Relaxed structures from a DFT study of the fcc Cu(111) / about 10 Å of melt-quenched Ti2ON / fcc Cu(111) junction

They can include metastable forms and reference structures, such as a clean host or a free molecule. Learned potentials proposed many of the starting structures, and made any amorphous part.

The stack (Cu140N17O17Ti34), relaxed in r2SCAN under constraints:
208
Lattice="8.7589 0 0 2.1897 8.8497 0 0 0 42" pbc="T T F"
Cu 2.92 0 6.5
Cu 7.299 0 6.5
Cu 0.73 1.264 6.5
Cu 5.109 1.264 6.5
Cu 2.92 2.528 6.5
Cu 7.299 2.528 6.5
Cu 5.109 3.793 6.5
Cu 9.489 3.793 6.5
Cu 2.92 5.057 6.5
Cu 7.299 5.057 6.5
Cu 5.109 6.321 6.5
Cu 9.489 6.321 6.5
Cu 2.92 7.585 6.5
Cu 7.299 7.585 6.5
Cu 1.46 0 8.564
Cu 5.839 0 8.564
Cu 3.65 1.264 8.564
Cu 8.029 1.264 8.564
Cu 1.46 2.528 8.564
Cu 5.839 2.528 8.564
Cu 3.65 3.793 8.564
Cu 8.029 3.793 8.564
Cu 1.46 5.057 8.564
Cu 5.839 5.057 8.564
Cu 3.65 6.321 8.564
Cu 8.029 6.321 8.564
Cu 5.839 7.585 8.564
Cu 10.219 7.585 8.564
Cu 4.378 0.007 10.635
Cu 2.198 1.27 10.61
Cu 6.571 1.26 10.636
Cu 4.399 2.528 10.613
Cu 8.747 2.54 10.598
Cu 2.201 3.795 10.618
Cu 6.57 3.799 10.625
Cu 4.377 5.06 10.626
Cu 8.753 5.084 10.61
Cu 6.561 6.336 10.622
Cu 4.368 7.596 10.633
Cu 8.76 7.586 10.622
Cu 10.938 8.833 10.607
Cu 2.194 6.315 10.653
Cu 0.702 1.237 12.584
Cu 9.465 3.832 12.601
Cu 2.915 0.014 12.711
Cu 5.106 1.254 12.737
Cu 2.984 2.517 12.653
Cu 7.279 2.523 12.694
Cu 5.102 3.781 12.683
Cu 2.933 5.038 12.736
Cu 7.286 5.068 12.676
Cu 5.09 6.332 12.673
Cu 9.496 6.333 12.722
Cu 2.909 7.576 12.73
Cu 7.316 7.596 12.682
Cu 9.485 8.835 12.704
Cu 1.458 2.552 14.443
Cu 8.041 1.271 14.739
Cu 5.796 5.049 14.693
Cu 5.907 7.565 14.706
Cu 1.41 0.04 14.754
Cu 5.867 0.061 14.838
Cu 5.798 2.549 14.831
Cu 8.029 3.773 14.758
Cu 1.456 5.043 14.77
Cu 8.031 6.291 14.764
Cu 3.635 3.79 14.893
Cu 3.64 6.344 14.856
Cu 10.202 7.589 14.882
Cu 3.584 1.24 15
Ti 1.179 2.168 16.782
Ti 4.745 8.096 16.888
Ti 6.503 4.695 17.029
Ti 6.982 1.703 17.105
Ti 7.559 7.868 17.077
O 8.101 3.363 17.344
O 7.854 6.021 17.408
N 2.408 3.57 17.465
Ti 3.901 2.012 17.576
Ti 9.469 4.866 17.566
Ti 3.421 5.25 17.59
O 5.243 6.082 17.676
O 5.642 3.065 17.875
O 8.76 1.142 17.977
N 1.89 6.345 18.043
N 6.133 8.79 18.05
N 6.497 0.052 18.209
O 3.732 7.933 18.548
Ti 10.454 8.183 18.515
Ti 8.472 2.757 19.311
Ti 2.294 0.627 19.434
N 9.336 4.551 19.513
Ti 2.419 3.362 19.557
N 3.877 4.866 19.581
Ti 4.963 6.529 19.623
Ti 5.106 0.195 19.768
N 3.891 1.914 19.783
Ti 5.304 3.332 19.978
Ti 2.004 5.886 20.187
N 1.095 1.895 20.285
O 7.757 7.183 20.439
O 10.518 7.835 20.374
N 7.359 3.217 20.776
Ti 7.945 5.118 20.835
N 5.066 8.198 20.812
O 5.841 5.631 21.191
O 2.352 4.272 21.449
Ti 3.797 1.667 22.026
Ti 6.542 1.826 21.999
N 4.954 3.237 22.014
Ti 4.073 5.091 21.98
Ti 6.377 7.371 22.026
Ti 9.174 7.735 21.953
N 5.239 0.269 22.072
Ti 3.339 8.168 22.065
Ti 9.137 2.368 22.153
O 8.13 0.573 22.362
O 1.951 1.14 22.523
N 2.238 6.61 22.629
O 8.091 6.044 22.676
Ti 9.845 5.043 22.771
N 7.493 2.766 23.572
O 1.51 3.245 23.604
Ti 5.521 3.257 23.994
O 4.428 5.024 23.951
O 6.363 7.323 23.999
O 8.951 7.998 24.149
Ti 4.936 0.368 24.297
N 3.944 2.106 24.297
Ti 7.852 0.822 24.406
Ti 2.028 1.367 24.456
N 3.186 8.492 24.474
Ti 4.557 6.947 24.566
Ti 1.86 7.009 24.75
Ti 7.928 6.317 24.77
Ti 8.718 3.423 24.918
Ti 2.812 4.223 24.867
N 9.682 5.237 24.858
Cu 1.182 0.028 26.671
Cu 3.479 1.352 26.831
Cu 5.672 2.665 26.837
Cu 5.631 5.224 26.769
Cu 5.688 0.182 26.897
Cu 7.869 1.509 26.9
Cu 1.338 2.613 26.91
Cu 9.91 5.217 26.903
Cu 3.406 6.345 26.909
Cu 5.647 7.757 26.872
Cu 3.516 3.865 27.148
Cu 7.707 4.038 27.091
Cu 9.945 7.775 27.106
Cu 7.753 6.562 27.189
Cu 4.134 7.727 28.929
Cu 4.185 0.116 28.986
Cu 8.578 0.188 29.002
Cu 1.997 1.371 28.953
Cu 6.383 1.415 29
Cu 4.187 2.594 29.046
Cu 8.554 2.7 29.023
Cu 1.948 3.933 29.022
Cu 1.966 6.447 29.026
Cu 6.288 3.932 29.053
Cu 4.156 5.202 29.066
Cu 8.534 5.216 29.095
Cu 6.28 6.456 29.072
Cu 8.545 7.765 29.137
Cu 2.698 0.128 31.054
Cu 7.1 0.154 31.106
Cu 0.523 1.41 31.075
Cu 4.897 1.383 31.094
Cu 2.693 2.654 31.067
Cu 7.077 2.667 31.086
Cu 4.866 3.917 31.111
Cu 9.265 3.928 31.111
Cu 2.685 5.189 31.095
Cu 7.062 5.19 31.102
Cu 4.859 6.467 31.104
Cu 9.271 6.462 31.121
Cu 2.697 7.73 31.066
Cu 7.061 7.719 31.111
Cu 1.233 0.139 33.151
Cu 5.612 0.139 33.151
Cu 3.422 1.403 33.151
Cu 7.802 1.403 33.151
Cu 1.233 2.667 33.151
Cu 5.612 2.667 33.151
Cu 3.422 3.931 33.151
Cu 7.802 3.931 33.151
Cu 5.612 5.196 33.151
Cu 9.992 5.196 33.151
Cu 3.422 6.46 33.151
Cu 7.802 6.46 33.151
Cu 5.612 7.724 33.151
Cu 9.992 7.724 33.151
Cu 4.152 0.139 35.215
Cu 8.532 0.139 35.215
Cu 1.963 1.403 35.215
Cu 6.342 1.403 35.215
Cu 4.152 2.667 35.215
Cu 8.532 2.667 35.215
Cu 1.963 3.931 35.215
Cu 6.342 3.931 35.215
Cu 4.152 5.196 35.215
Cu 8.532 5.196 35.215
Cu 1.963 6.46 35.215
Cu 6.342 6.46 35.215
Cu 4.152 7.724 35.215
Cu 8.532 7.724 35.215

The stack (Cu140N17O17Ti34), relaxed in r2SCAN under constraints:
208
Lattice="8.7589 0 0 2.1897 8.8497 0 0 0 42" pbc="T T F"
Cu 2.92 0 6.5
Cu 7.299 0 6.5
Cu 0.73 1.264 6.5
Cu 5.109 1.264 6.5
Cu 2.92 2.528 6.5
Cu 7.299 2.528 6.5
Cu 5.109 3.793 6.5
Cu 9.489 3.793 6.5
Cu 2.92 5.057 6.5
Cu 7.299 5.057 6.5
Cu 5.109 6.321 6.5
Cu 9.489 6.321 6.5
Cu 2.92 7.585 6.5
Cu 7.299 7.585 6.5
Cu 1.46 0 8.564
Cu 5.839 0 8.564
Cu 3.65 1.264 8.564
Cu 8.029 1.264 8.564
Cu 1.46 2.528 8.564
Cu 5.839 2.528 8.564
Cu 3.65 3.793 8.564
Cu 8.029 3.793 8.564
Cu 1.46 5.057 8.564
Cu 5.839 5.057 8.564
Cu 3.65 6.321 8.564
Cu 8.029 6.321 8.564
Cu 5.839 7.585 8.564
Cu 10.219 7.585 8.564
Cu 2.183 1.259 10.628
Cu 6.568 1.267 10.629
Cu 4.365 2.515 10.592
Cu 8.786 2.536 10.616
Cu 2.193 3.798 10.626
Cu 6.583 3.803 10.583
Cu 4.372 5.077 10.601
Cu 8.781 5.064 10.63
Cu 2.185 6.337 10.636
Cu 6.577 6.324 10.624
Cu 4.365 7.598 10.636
Cu 6.557 8.841 10.62
Cu 8.75 0.01 10.661
Cu 8.756 7.595 10.65
Cu 7.362 2.551 12.617
Cu 5.108 3.776 12.553
Cu 2.903 0.005 12.712
Cu 5.08 1.235 12.66
Cu 0.738 1.278 12.729
Cu 2.901 2.51 12.681
Cu 9.52 3.804 12.74
Cu 7.339 5.048 12.656
Cu 2.915 5.056 12.684
Cu 5.105 6.338 12.669
Cu 9.487 6.337 12.727
Cu 2.893 7.577 12.746
Cu 7.271 7.606 12.711
Cu 7.272 0.011 12.758
Cu 5.92 2.517 14.518
Cu 3.736 3.731 14.65
Cu 5.858 4.981 14.58
Cu 7.93 6.371 14.726
Cu 1.422 0.011 14.772
Cu 3.644 1.299 14.832
Cu 8.034 1.319 14.783
Cu 3.687 6.226 14.797
Cu 5.784 0.039 14.949
Cu 1.488 2.589 14.925
Cu 8.082 3.826 14.876
Cu 1.464 5.098 14.853
Cu 5.769 7.635 14.873
Cu 10.141 7.604 14.91
Ti 5.263 2.445 16.878
Ti 5.623 5.969 16.876
Ti 2.906 4.255 16.981
Ti 3.012 7.216 17.004
Ti 9.004 6.166 17.05
Ti 7.584 0.181 17.204
Ti 2.986 0.296 17.242
O 0.926 0.508 17.445
Ti 9.004 2.483 17.593
O 7.33 5.373 17.555
N 6.981 2.098 17.687
N 4.789 4.203 17.782
N 2.13 5.737 18.127
N 4.387 1.257 18.175
O 2.177 2.843 18.223
N 4.86 7.36 18.215
O 8.545 7.834 18.266
Ti 6.646 3.915 18.667
Ti 4.099 5.61 19.14
Ti 5.985 0.989 19.32
Ti 10.063 7.147 19.329
Ti 3.571 8.648 19.309
N 8.59 3.444 19.356
O 8.036 0.354 19.49
Ti 1.582 4.344 19.462
Ti 3.242 1.835 19.725
O 6.125 5.596 19.904
Ti 6.209 7.603 20.211
O 6.375 2.769 20.357
N 9.395 5.72 20.558
O 2.956 7.038 20.614
N 3.292 4.039 20.655
Ti 8.38 1.975 20.773
N 4.624 0.82 20.944
O 1.617 1.186 20.896
Ti 7.73 4.774 20.875
O 7.514 7.017 21.744
Ti 4.908 2.94 21.88
O 5.039 7.51 21.901
Ti 3.933 5.693 22.067
Ti 3.139 8.461 22.055
N 7.88 0.165 22.187
N 8.612 3.379 22.175
Ti 1.898 3.546 22.2
Ti 9.984 6.741 22.211
Ti 5.931 0.063 22.384
Ti 3.164 0.747 22.441
N 5.971 4.596 22.36
N 2.177 5.262 23.147
N 6.024 2.016 23.229
Ti 6.361 6.316 23.163
N 3.28 2.558 23.474
Ti 7.305 3.52 23.538
O 6.573 8.668 23.783
O 1.514 0.253 23.86
N 9.175 7.355 23.88
O 4.553 6.012 24.022
Ti 8.093 0.097 24.423
O 7.652 5.341 24.377
Ti 3.441 4.336 24.5
Ti 4.796 1.641 24.625
O 8.412 2.079 24.556
Ti 1.519 2.186 24.716
Ti 9.581 5.518 24.745
Ti 4.177 7.611 24.996
Ti 7.758 7.593 25.168
O 6.381 0.525 25.345
N 1.782 3.942 25.601
Cu 2.494 7.697 26.922
Cu 4.819 3.871 26.952
Cu 2.595 5.233 27.018
Cu 2.557 0.162 27.076
Cu 0.375 1.324 27.149
Cu 2.627 2.636 27.055
Cu 6.934 2.683 27.149
Cu 9.142 3.899 27.109
Cu 6.952 5.2 27.073
Cu 6.882 0.127 27.231
Cu 4.727 6.411 27.198
Cu 9.071 6.462 27.206
Cu 4.699 1.397 27.283
Cu 6.78 7.681 27.394
Cu 3.304 3.923 29.136
Cu 1.061 0.098 29.185
Cu 3.245 1.396 29.246
Cu 7.661 1.401 29.202
Cu 1.112 2.65 29.176
Cu 5.478 2.669 29.226
Cu 7.69 3.925 29.154
Cu 5.482 5.169 29.188
Cu 9.873 5.169 29.202
Cu 3.231 6.443 29.161
Cu 9.838 7.716 29.213
Cu 5.456 0.13 29.295
Cu 7.654 6.427 29.278
Cu 5.385 7.719 29.321
Cu 3.998 5.182 31.248
Cu 3.995 0.131 31.31
Cu 8.37 0.128 31.275
Cu 1.794 1.378 31.274
Cu 6.199 1.398 31.296
Cu 4.005 2.662 31.277
Cu 8.388 2.656 31.261
Cu 1.828 3.903 31.266
Cu 6.208 3.919 31.262
Cu 8.391 5.164 31.276
Cu 1.805 6.438 31.271
Cu 6.182 6.44 31.295
Cu 3.961 7.698 31.3
Cu 8.381 7.701 31.306
Cu 2.539 0.127 33.34
Cu 6.919 0.127 33.34
Cu 0.349 1.391 33.34
Cu 4.729 1.391 33.34
Cu 2.539 2.655 33.34
Cu 6.919 2.655 33.34
Cu 4.729 3.919 33.34
Cu 9.108 3.919 33.34
Cu 2.539 5.184 33.34
Cu 6.919 5.184 33.34
Cu 4.729 6.448 33.34
Cu 9.108 6.448 33.34
Cu 2.539 7.712 33.34
Cu 6.919 7.712 33.34
Cu 1.079 0.127 35.404
Cu 5.459 0.127 35.404
Cu 3.269 1.391 35.404
Cu 7.649 1.391 35.404
Cu 1.079 2.655 35.404
Cu 5.459 2.655 35.404
Cu 3.269 3.919 35.404
Cu 7.649 3.919 35.404
Cu 5.459 5.184 35.404
Cu 9.838 5.184 35.404
Cu 3.269 6.448 35.404
Cu 7.649 6.448 35.404
Cu 5.459 7.712 35.404
Cu 9.838 7.712 35.404

The stack (Cu140N17O17Ti34), relaxed in r2SCAN under constraints:
208
Lattice="8.7589 0 0 2.1897 8.8497 0 0 0 42" pbc="T T F"
Cu 2.92 0 6.5
Cu 7.299 0 6.5
Cu 0.73 1.264 6.5
Cu 5.109 1.264 6.5
Cu 2.92 2.528 6.5
Cu 7.299 2.528 6.5
Cu 5.109 3.793 6.5
Cu 9.489 3.793 6.5
Cu 2.92 5.057 6.5
Cu 7.299 5.057 6.5
Cu 5.109 6.321 6.5
Cu 9.489 6.321 6.5
Cu 2.92 7.585 6.5
Cu 7.299 7.585 6.5
Cu 1.46 0 8.564
Cu 5.839 0 8.564
Cu 3.65 1.264 8.564
Cu 8.029 1.264 8.564
Cu 1.46 2.528 8.564
Cu 5.839 2.528 8.564
Cu 3.65 3.793 8.564
Cu 8.029 3.793 8.564
Cu 1.46 5.057 8.564
Cu 5.839 5.057 8.564
Cu 3.65 6.321 8.564
Cu 8.029 6.321 8.564
Cu 5.839 7.585 8.564
Cu 10.219 7.585 8.564
Cu 0.011 0.008 10.633
Cu 6.561 1.252 10.597
Cu 4.368 2.532 10.609
Cu 8.774 2.525 10.609
Cu 2.216 3.785 10.622
Cu 6.555 3.784 10.595
Cu 8.781 5.049 10.607
Cu 4.378 5.073 10.626
Cu 2.194 6.324 10.632
Cu 6.556 6.339 10.605
Cu 4.376 7.605 10.636
Cu 8.758 7.566 10.636
Cu 6.556 8.843 10.633
Cu 2.197 1.27 10.683
Cu 5.079 1.28 12.629
Cu 7.311 2.502 12.609
Cu 9.575 3.765 12.649
Cu 7.299 5.063 12.561
Cu 9.491 8.845 12.646
Cu 5.068 3.784 12.653
Cu 2.911 5.024 12.719
Cu 5.092 6.347 12.689
Cu 9.499 6.266 12.729
Cu 2.901 7.574 12.696
Cu 7.279 7.577 12.711
Cu 0.726 1.273 12.757
Cu 2.925 2.51 12.811
Cu 5.106 8.845 12.784
Cu 8.114 3.842 14.485
Cu 5.835 0.111 14.615
Cu 5.893 5.04 14.585
Cu 5.927 2.594 14.652
Cu 3.613 6.285 14.71
Cu 10.15 7.593 14.73
Cu 8.019 6.33 14.75
Cu 3.566 8.799 14.793
Cu 3.653 1.233 14.928
Cu 7.993 1.245 14.871
Cu 3.705 3.715 14.936
Cu 1.451 2.433 15.021
Cu 5.753 7.521 14.954
Cu 1.383 4.98 15.142
N 3.139 5.089 16.315
Ti 8.136 3.009 16.78
Ti 7.577 8.093 16.807
Ti 5.164 2.059 16.952
Ti 5.066 5.376 17.08
Ti 2.402 6.741 17.071
N 5.802 7.442 17.131
Ti 2.616 0.32 17.227
O 6.901 4.576 17.204
Ti 8.624 5.603 17.548
N 9.318 7.428 17.572
Ti 7.732 0.466 17.669
Ti 2.355 3.781 17.683
O 3.049 8.536 17.73
O 4.479 3.601 17.955
O 6.707 2.194 18.173
N 9.122 3.674 18.373
O 3.948 6.329 18.486
O 2.353 1.795 18.59
Ti 7.186 4.008 19.114
Ti 5.978 7.075 19.093
O 2.684 4.4 19.536
N 7.867 5.865 19.459
Ti 0.603 1.908 19.556
Ti 3.155 7.751 19.614
N 8.031 0.395 19.676
Ti 8.937 7.557 19.703
Ti 4.507 4.368 19.881
Ti 3.389 0.924 20.035
Ti 6.162 1.38 20.021
Ti 9.685 4.692 20.184
N 7.161 8.529 20.249
N 4.472 2.464 20.475
O 5.008 6.241 20.713
N 1.857 6.838 20.795
O 1.605 0.271 20.886
O 6.433 4.032 20.951
N 1.138 2.926 21.135
Ti 7.106 5.846 21.302
Ti 8.189 0.141 21.766
Ti 7.997 3.095 21.916
O 6.539 1.531 22.015
N 8.685 4.962 21.982
Ti 7.685 8.511 22.341
Ti 1.754 1.582 22.412
Ti 4.438 2.632 22.493
Ti 9.843 6.38 22.493
Ti 4.524 6.495 22.613
O 6.383 7.124 22.642
N 4.641 4.597 22.999
N 8.838 1.4 23.41
O 2.822 6.482 23.551
N 9.363 8.082 23.557
O 4.397 8.411 23.607
N 2.621 2.797 23.734
N 4.769 0.773 23.823
O 7.421 3.375 23.919
Ti 6.794 1.394 24.142
Ti 3.026 4.656 24.35
Ti 2.585 8.392 24.349
O 9.735 5.036 24.369
Ti 9.371 3.028 24.583
Ti 5.943 4.449 24.574
Ti 5.997 7.914 24.567
O 7.026 6.171 24.878
Ti 8.828 6.627 24.955
Ti 3.992 2.051 25.069
N 4.357 3.985 25.624
Cu 7.598 1.08 26.74
Cu 3.142 8.68 26.926
Cu 7.525 8.709 26.883
Cu 0.989 2.313 26.98
Cu 7.59 3.591 27.029
Cu 9.684 4.904 27.048
Cu 3.082 6.228 27.026
Cu 3.122 1.001 27.091
Cu 5.508 2.335 27.069
Cu 3.05 3.644 27.079
Cu 7.424 6.141 27.097
Cu 5.272 7.431 27.095
Cu 9.712 7.461 27.067
Cu 5.273 4.89 27.156
Cu 1.678 1.073 29.114
Cu 6.091 1.061 29.07
Cu 3.892 2.346 29.081
Cu 8.247 2.318 29.079
Cu 1.662 3.597 29.101
Cu 6.071 3.61 29.141
Cu 3.823 4.892 29.148
Cu 8.231 4.875 29.105
Cu 1.667 6.144 29.117
Cu 6.022 6.137 29.142
Cu 3.845 7.424 29.121
Cu 8.242 7.414 29.088
Cu 6.084 8.661 29.135
Cu 10.451 8.692 29.082
Cu 4.608 1.078 31.165
Cu 8.979 1.071 31.177
Cu 2.414 2.337 31.165
Cu 6.789 2.33 31.165
Cu 4.592 3.604 31.173
Cu 8.971 3.595 31.153
Cu 2.389 4.861 31.185
Cu 6.785 4.866 31.188
Cu 4.588 6.135 31.188
Cu 8.968 6.125 31.165
Cu 2.398 7.395 31.172
Cu 6.791 7.388 31.176
Cu 4.602 8.66 31.175
Cu 8.979 8.656 31.158
Cu 3.138 1.071 33.23
Cu 7.517 1.071 33.23
Cu 0.948 2.335 33.23
Cu 5.328 2.335 33.23
Cu 3.138 3.599 33.23
Cu 7.517 3.599 33.23
Cu 5.328 4.864 33.23
Cu 9.707 4.864 33.23
Cu 3.138 6.128 33.23
Cu 7.517 6.128 33.23
Cu 5.328 7.392 33.23
Cu 9.707 7.392 33.23
Cu 3.138 8.656 33.23
Cu 7.517 8.656 33.23
Cu 1.678 1.071 35.294
Cu 6.058 1.071 35.294
Cu 3.868 2.335 35.294
Cu 8.247 2.335 35.294
Cu 1.678 3.599 35.294
Cu 6.058 3.599 35.294
Cu 3.868 4.864 35.294
Cu 8.247 4.864 35.294
Cu 1.678 6.128 35.294
Cu 6.058 6.128 35.294
Cu 3.868 7.392 35.294
Cu 8.247 7.392 35.294
Cu 6.058 8.656 35.294
Cu 10.437 8.656 35.294

The stack (Cu140N17O17Ti34, net moment 1.8 μB), relaxed in r2SCAN under constraints:
208
Lattice="8.7589 0 0 2.1897 8.8497 0 0 0 42" pbc="T T F"
Cu 2.92 0 6.5
Cu 7.299 0 6.5
Cu 0.73 1.264 6.5
Cu 5.109 1.264 6.5
Cu 2.92 2.528 6.5
Cu 7.299 2.528 6.5
Cu 5.109 3.793 6.5
Cu 9.489 3.793 6.5
Cu 2.92 5.057 6.5
Cu 7.299 5.057 6.5
Cu 5.109 6.321 6.5
Cu 9.489 6.321 6.5
Cu 2.92 7.585 6.5
Cu 7.299 7.585 6.5
Cu 1.46 0 8.564
Cu 5.839 0 8.564
Cu 3.65 1.264 8.564
Cu 8.029 1.264 8.564
Cu 1.46 2.528 8.564
Cu 5.839 2.528 8.564
Cu 3.65 3.793 8.564
Cu 8.029 3.793 8.564
Cu 1.46 5.057 8.564
Cu 5.839 5.057 8.564
Cu 3.65 6.321 8.564
Cu 8.029 6.321 8.564
Cu 5.839 7.585 8.564
Cu 10.219 7.585 8.564
Cu 4.38 0.014 10.633
Cu 2.201 1.276 10.609
Cu 6.573 1.266 10.637
Cu 4.402 2.535 10.613
Cu 8.749 2.546 10.597
Cu 2.203 3.801 10.617
Cu 6.572 3.805 10.627
Cu 4.38 5.065 10.626
Cu 8.754 5.09 10.608
Cu 6.564 6.342 10.621
Cu 4.371 7.601 10.631
Cu 8.764 7.592 10.62
Cu 10.941 8.838 10.607
Cu 2.197 6.32 10.651
Cu 0.706 1.247 12.583
Cu 9.467 3.846 12.597
Cu 2.92 0.026 12.705
Cu 5.109 1.268 12.736
Cu 2.989 2.53 12.653
Cu 7.283 2.535 12.696
Cu 5.107 3.792 12.689
Cu 2.94 5.05 12.735
Cu 7.29 5.08 12.677
Cu 5.096 6.342 12.67
Cu 9.501 6.345 12.719
Cu 2.914 7.587 12.728
Cu 7.326 7.609 12.674
Cu 9.491 8.848 12.704
Cu 1.458 2.569 14.437
Cu 1.419 0.055 14.749
Cu 8.053 1.287 14.739
Cu 5.803 5.068 14.7
Cu 5.924 7.585 14.688
Cu 5.877 0.086 14.833
Cu 5.807 2.567 14.84
Cu 8.036 3.793 14.756
Cu 1.467 5.062 14.762
Cu 8.042 6.31 14.765
Cu 3.641 3.808 14.897
Cu 3.656 6.366 14.853
Cu 10.211 7.607 14.878
Cu 3.588 1.261 14.99
Ti 1.241 2.208 16.781
Ti 4.802 8.133 16.881
Ti 6.565 4.735 17.026
Ti 7.041 1.745 17.106
Ti 7.608 7.909 17.078
O 8.162 3.406 17.339
O 7.913 6.062 17.404
N 2.473 3.613 17.451
Ti 3.962 2.049 17.558
Ti 9.533 4.912 17.551
Ti 3.487 5.286 17.584
O 5.307 6.126 17.673
O 5.702 3.109 17.871
O 8.819 1.186 17.975
N 1.957 6.388 18.033
N 6.194 8.839 18.055
N 6.559 0.09 18.202
O 3.795 7.984 18.547
Ti 10.517 8.225 18.508
Ti 8.539 2.804 19.307
Ti 2.362 0.673 19.432
Ti 2.481 3.404 19.548
N 9.403 4.596 19.502
N 3.939 4.909 19.58
Ti 5.023 6.581 19.62
Ti 5.171 0.246 19.762
N 3.954 1.963 19.774
Ti 5.365 3.376 19.967
Ti 2.071 5.928 20.17
N 1.16 1.939 20.285
O 7.824 7.238 20.428
O 10.592 7.876 20.37
N 7.423 3.275 20.765
Ti 8.012 5.174 20.826
N 5.13 8.246 20.81
O 5.905 5.684 21.187
O 2.411 4.313 21.443
Ti 9.24 7.785 21.946
Ti 3.864 1.72 22.041
Ti 6.61 1.875 21.978
N 5.023 3.289 22.002
Ti 4.135 5.138 21.968
Ti 6.446 7.416 22.025
Ti 3.397 8.223 22.04
N 5.301 0.321 22.063
Ti 9.212 2.423 22.149
O 8.202 0.626 22.347
O 2.017 1.186 22.532
N 2.321 6.66 22.638
O 8.16 6.112 22.654
Ti 9.913 5.103 22.76
N 7.558 2.805 23.557
O 1.577 3.304 23.613
O 4.49 5.069 23.946
Ti 5.59 3.305 23.978
O 6.413 7.382 24.001
O 9.018 8.054 24.118
Ti 5.013 0.414 24.292
N 4.018 2.139 24.257
Ti 7.917 0.879 24.388
Ti 2.089 1.427 24.467
N 3.24 8.554 24.493
Ti 4.595 6.993 24.552
Ti 7.971 6.358 24.781
Ti 1.91 7.075 24.762
Ti 8.767 3.491 24.9
Ti 2.865 4.316 24.86
N 9.727 5.301 24.851
Cu 1.174 0.024 26.651
Cu 5.656 2.637 26.825
Cu 5.615 5.191 26.781
Cu 5.67 0.145 26.911
Cu 3.467 1.316 26.867
Cu 7.849 1.494 26.897
Cu 1.319 2.601 26.9
Cu 9.918 5.213 26.908
Cu 3.417 6.342 26.903
Cu 5.641 7.726 26.896
Cu 3.493 3.835 27.136
Cu 7.707 4.009 27.078
Cu 9.932 7.766 27.108
Cu 7.737 6.517 27.204
Cu 4.124 7.72 28.932
Cu 4.177 0.102 29.005
Cu 8.57 0.178 29
Cu 1.986 1.363 28.954
Cu 6.373 1.401 28.998
Cu 4.182 2.584 29.047
Cu 8.547 2.684 29.022
Cu 1.94 3.92 29.022
Cu 6.284 3.918 29.045
Cu 1.962 6.437 29.024
Cu 4.146 5.186 29.054
Cu 8.532 5.194 29.097
Cu 6.268 6.443 29.084
Cu 8.534 7.745 29.136
Cu 2.693 0.122 31.059
Cu 7.095 0.146 31.101
Cu 0.519 1.403 31.076
Cu 4.894 1.378 31.097
Cu 2.69 2.647 31.068
Cu 7.073 2.66 31.083
Cu 4.864 3.912 31.108
Cu 9.262 3.918 31.112
Cu 2.682 5.182 31.093
Cu 7.058 5.182 31.102
Cu 4.851 6.459 31.103
Cu 9.268 6.453 31.12
Cu 2.692 7.723 31.066
Cu 7.058 7.712 31.117
Cu 1.233 0.139 33.151
Cu 5.612 0.139 33.151
Cu 3.422 1.403 33.151
Cu 7.802 1.403 33.151
Cu 1.233 2.667 33.151
Cu 5.612 2.667 33.151
Cu 3.422 3.931 33.151
Cu 7.802 3.931 33.151
Cu 5.612 5.196 33.151
Cu 9.992 5.196 33.151
Cu 3.422 6.46 33.151
Cu 7.802 6.46 33.151
Cu 5.612 7.724 33.151
Cu 9.992 7.724 33.151
Cu 4.152 0.139 35.215
Cu 8.532 0.139 35.215
Cu 1.963 1.403 35.215
Cu 6.342 1.403 35.215
Cu 4.152 2.667 35.215
Cu 8.532 2.667 35.215
Cu 1.963 3.931 35.215
Cu 6.342 3.931 35.215
Cu 4.152 5.196 35.215
Cu 8.532 5.196 35.215
Cu 1.963 6.46 35.215
Cu 6.342 6.46 35.215
Cu 4.152 7.724 35.215
Cu 8.532 7.724 35.215
